Relaxed structures from a DFT study of the reaction CNC(CH2)NC* → CH2CNC* + CN* on Ru(0001) precovered with 7.9 CH per nm²

They can include metastable forms and reference structures, such as a clean host or a free molecule. Learned potentials proposed many of the starting structures, and made any amorphous part.

A slab (C8H8Ru64), relaxed in rev-vdW-DF2 with the first 32 atoms held:
80
Lattice="10.8425 0 0 -5.4212 9.3898 0 0 0 22.5" pbc="T T F"
Ru 0 1.565 6
Ru 2.711 1.565 6
Ru 5.421 1.565 6
Ru 8.132 1.565 6
Ru -1.355 3.912 6
Ru 1.355 3.912 6
Ru 4.066 3.912 6
Ru 6.777 3.912 6
Ru -2.711 6.26 6
Ru 0 6.26 6
Ru 2.711 6.26 6
Ru 5.421 6.26 6
Ru -4.066 8.607 6
Ru -1.355 8.607 6
Ru 1.355 8.607 6
Ru 4.066 8.607 6
Ru 1.355 0.783 8.138
Ru 4.066 0.783 8.138
Ru 6.777 0.783 8.138
Ru 9.487 0.783 8.138
Ru 0 3.13 8.138
Ru 2.711 3.13 8.138
Ru 5.421 3.13 8.138
Ru 8.132 3.13 8.138
Ru -1.355 5.477 8.138
Ru 1.355 5.477 8.138
Ru 4.066 5.477 8.138
Ru 6.777 5.477 8.138
Ru -2.711 7.825 8.138
Ru 0 7.825 8.138
Ru 2.711 7.825 8.138
Ru 5.421 7.825 8.138
Ru 2.728 1.559 10.238
Ru -1.369 3.914 10.228
Ru 4.08 3.901 10.237
Ru -0.009 6.271 10.228
Ru 5.442 6.269 10.234
Ru -4.064 8.584 10.234
Ru 0.006 1.551 10.264
Ru 5.419 1.566 10.262
Ru 8.146 1.567 10.261
Ru 1.359 3.91 10.267
Ru 6.785 3.914 10.257
Ru -2.703 6.255 10.274
Ru 2.726 6.262 10.264
Ru -1.352 8.6 10.257
Ru 1.361 8.594 10.261
Ru 4.073 8.603 10.275
Ru 4.122 0.77 12.32
Ru 6.74 0.803 12.319
Ru 5.46 3.088 12.32
Ru 1.395 0.837 12.444
Ru 9.442 0.812 12.396
Ru 0.024 3.062 12.445
Ru 8.084 3.087 12.408
Ru 4.038 5.417 12.444
Ru 1.426 5.491 12.445
Ru 2.662 7.85 12.396
Ru 0.013 7.888 12.408
Ru 2.651 3.164 12.526
Ru -1.336 5.466 12.528
Ru 6.756 5.465 12.468
Ru -2.71 7.849 12.468
Ru 5.401 7.837 12.533
C -1.372 3.767 13.69
C 5.375 6.168 13.747
C -2.723 6.267 13.741
C 0.118 6.346 13.69
C -4.01 8.693 13.747
C 3.932 8.685 13.675
C 1.31 2.299 13.814
C 2.729 4.758 13.814
H -1.466 3.701 14.786
H 5.369 6.186 14.847
H -2.792 6.307 14.838
H 0.128 6.462 14.785
H -4.027 8.689 14.847
H 3.849 8.734 14.773
H 1.282 2.333 14.913
H 2.686 4.766 14.913
